Relaxed structures: F-43m BN(110) on Fd-3m Ge(111)

8 cells of BN(110) on 5 of Ge(111), with [001] along [1-21]; the film is strained by −2.1% and −4.0% in the plane and +1.0% along its normal. The learned potential PET-MAD placed the film on the substrate, for up to three pairs of terminations. DFT then relaxed up to 6 Å on each side of the interface, with the rest of the substrate held and the rest of the film rigid, and the same atoms of each slab alone.

The interface (B88Ge70H5N88), relaxed in r2SCAN+rVV10:
251
Lattice="0 6.9296 0 -10.002 -3.4648 0 0 0 50.4" pbc="T T F"
H -7.991 -2.309 6.751
H -9.992 1.156 6.751
H -5.991 1.156 6.751
H -1.99 1.156 6.751
H -3.99 4.621 6.751
Ge -7.993 -2.308 8.293
Ge -9.993 1.157 8.293
Ge -5.992 1.157 8.293
Ge -1.992 1.157 8.293
Ge -3.992 4.622 8.293
Ge -9.994 -1.153 9.072
Ge -5.993 -1.153 9.072
Ge -7.994 2.312 9.072
Ge -3.993 2.312 9.072
Ge -1.992 5.776 9.072
Ge -9.995 -1.154 11.517
Ge -5.994 -1.154 11.517
Ge -7.994 2.31 11.517
Ge -3.993 2.311 11.517
Ge -1.993 5.775 11.517
Ge -7.995 0 12.339
Ge -3.994 0 12.339
Ge -9.995 3.465 12.339
Ge -5.994 3.465 12.339
Ge -1.993 3.465 12.339
Ge -8.002 0 14.788
Ge -4.001 0 14.788
Ge 0 0 14.788
Ge -6.001 3.465 14.788
Ge -2 3.465 14.788
Ge -8.002 -2.31 15.605
Ge -6.001 1.155 15.605
Ge -2 1.155 15.605
Ge -4.001 4.62 15.605
Ge 0 4.62 15.605
Ge -8.002 -2.31 18.055
Ge -6.001 1.155 18.055
Ge -2 1.155 18.055
Ge -4.001 4.62 18.055
Ge 0 4.62 18.055
Ge -6.001 -1.155 18.872
Ge -8.002 2.31 18.872
Ge -4.001 2.31 18.872
Ge 0 2.31 18.872
Ge -2 5.775 18.872
Ge -6.001 -1.155 21.322
Ge -8.002 2.31 21.322
Ge -4.001 2.31 21.322
Ge 0 2.31 21.322
Ge -2 5.775 21.322
Ge -8.002 0 22.138
Ge -4.001 0 22.138
Ge 0 0 22.138
Ge -6.001 3.465 22.138
Ge -2 3.465 22.138
Ge -3.976 0.025 24.549
Ge -6.032 3.487 24.548
Ge -8.004 0.012 24.616
Ge -2.003 3.478 24.615
Ge -0.001 6.928 24.63
Ge -5.956 1.188 25.34
Ge -4.052 4.653 25.333
Ge -7.984 -2.301 25.463
Ge -2.02 1.166 25.459
Ge -0.002 4.613 25.493
Ge -5.968 1.294 27.764
Ge -4.049 4.757 27.755
Ge -8.021 -2.474 27.916
Ge -1.997 0.991 27.911
Ge -0.011 4.434 27.939
Ge -6.103 -0.986 28.586
Ge -3.913 2.48 28.584
Ge -7.982 2.091 28.918
Ge -0.011 2.069 28.905
Ge -2.046 5.553 28.907
N -6.248 -0.019 30.614
N -3.764 3.447 30.612
N -8.765 -0.023 30.73
N -3.75 0.008 30.695
N -1.262 0.013 30.725
B -7.558 0.825 30.661
B -0.004 0.831 30.704
N -1.245 3.444 30.731
N -8.745 3.479 30.724
N -6.258 3.473 30.692
B -2.453 4.295 30.657
B -4.995 0.67 30.89
B -2.5 0.681 30.94
B -7.507 4.146 30.941
B -5.015 4.136 30.891
B -0.003 4.116 30.944
N -7.5 -1.742 31.998
B -8.763 -0.886 31.984
B -6.258 -0.892 31.962
B -3.739 -0.909 31.975
N -7.502 1.7 31.983
N -5.013 1.702 31.977
N -2.51 1.722 31.999
N -0.001 1.708 32.013
B -8.752 2.577 31.976
B -6.269 2.556 31.975
B -3.752 2.571 31.96
B -1.245 2.576 31.982
N -4.997 5.17 31.976
N -2.504 5.169 31.981
N 0 5.181 31.997
B -1.251 6.042 31.975
N -8.753 -0.023 33.303
N -6.247 -0.029 33.275
N -3.754 -0.033 33.292
N -1.254 -0.032 33.298
B -7.506 0.843 33.278
B -5.001 0.834 33.306
B -2.5 0.836 33.314
B -0.003 0.843 33.285
N -8.752 3.434 33.297
N -6.25 3.434 33.292
N -3.756 3.434 33.274
N -1.26 3.439 33.301
B -7.506 4.302 33.312
B -5.002 4.3 33.304
B -2.501 4.311 33.276
B -0.006 4.302 33.314
N -7.504 -1.761 34.579
B -8.754 -0.889 34.579
B -6.254 -0.889 34.579
B -3.753 -0.889 34.579
N -7.504 1.704 34.579
N -5.004 1.704 34.579
N -2.503 1.704 34.579
N -0.003 1.704 34.579
B -8.754 2.576 34.579
B -6.254 2.576 34.579
B -3.753 2.576 34.579
B -1.253 2.576 34.579
N -5.004 5.169 34.579
N -2.503 5.169 34.579
N -0.003 5.169 34.579
B -1.253 6.04 34.579
N -8.754 -0.028 35.868
N -6.254 -0.028 35.868
N -3.753 -0.028 35.868
N -1.253 -0.028 35.868
B -7.504 0.843 35.868
B -5.003 0.843 35.868
B -2.503 0.843 35.868
B -0.002 0.843 35.868
N -8.754 3.437 35.868
N -6.254 3.436 35.868
N -3.753 3.436 35.868
N -1.253 3.437 35.868
B -7.504 4.308 35.868
B -5.003 4.308 35.868
B -2.503 4.308 35.868
B -0.002 4.308 35.868
N -7.504 -1.761 37.157
B -8.754 -0.889 37.157
B -6.254 -0.889 37.157
B -3.753 -0.889 37.157
N -7.504 1.704 37.157
N -5.004 1.704 37.157
N -2.503 1.704 37.157
N -0.003 1.704 37.157
B -8.754 2.576 37.157
B -6.254 2.576 37.157
B -3.753 2.576 37.157
B -1.253 2.576 37.157
N -5.004 5.169 37.157
N -2.503 5.169 37.157
N -0.003 5.169 37.157
B -1.253 6.04 37.157
N -8.754 -0.028 38.447
N -6.254 -0.028 38.447
N -3.753 -0.028 38.447
N -1.253 -0.028 38.447
B -7.504 0.843 38.447
B -5.003 0.843 38.447
B -2.503 0.843 38.447
B -0.002 0.843 38.447
N -8.754 3.437 38.447
N -6.254 3.436 38.447
N -3.753 3.436 38.447
N -1.253 3.437 38.447
B -7.504 4.308 38.447
B -5.003 4.308 38.447
B -2.503 4.308 38.447
B -0.002 4.308 38.447
N -7.504 -1.761 39.736
B -8.754 -0.889 39.736
B -6.254 -0.889 39.736
B -3.753 -0.889 39.736
N -7.504 1.704 39.736
N -5.004 1.704 39.736
N -2.503 1.704 39.736
N -0.003 1.704 39.736
B -8.754 2.576 39.736
B -6.254 2.576 39.736
B -3.753 2.576 39.736
B -1.253 2.576 39.736
N -5.004 5.169 39.736
N -2.503 5.169 39.736
N -0.003 5.169 39.736
B -1.253 6.04 39.736
N -8.754 -0.03 41.022
N -6.254 -0.03 41.022
N -3.753 -0.03 41.022
N -1.253 -0.03 41.022
B -7.504 0.841 41.003
B -5.003 0.841 41.003
B -2.503 0.841 41.003
B -0.002 0.841 41.003
N -8.754 3.435 41.022
N -6.254 3.435 41.022
N -3.753 3.435 41.022
N -1.253 3.435 41.022
B -7.504 4.306 41.003
B -5.003 4.306 41.003
B -2.503 4.306 41.003
B -0.002 4.306 41.003
N -7.505 -1.749 42.324
B -8.755 -0.892 42.347
B -6.254 -0.891 42.347
B -3.754 -0.892 42.347
N -7.505 1.716 42.324
N -5.004 1.716 42.324
N -2.504 1.716 42.324
N -0.003 1.716 42.324
B -8.755 2.573 42.347
B -6.254 2.573 42.347
B -3.754 2.573 42.347
B -1.253 2.573 42.347
N -5.004 5.181 42.324
N -2.504 5.181 42.324
N -0.003 5.181 42.324
B -1.253 6.038 42.347
B -7.505 0.657 43.394
B -5.004 0.657 43.394
B -2.504 0.657 43.394
B -0.003 0.657 43.394
B -7.505 4.122 43.394
B -5.004 4.122 43.394
B -2.504 4.122 43.394
B -0.003 4.122 43.394
N -8.755 0.002 43.63
N -6.254 0.002 43.63
N -3.754 0.002 43.63
N -1.253 0.002 43.63
N -8.755 3.467 43.63
N -6.254 3.467 43.63
N -3.754 3.467 43.63
N -1.253 3.467 43.63
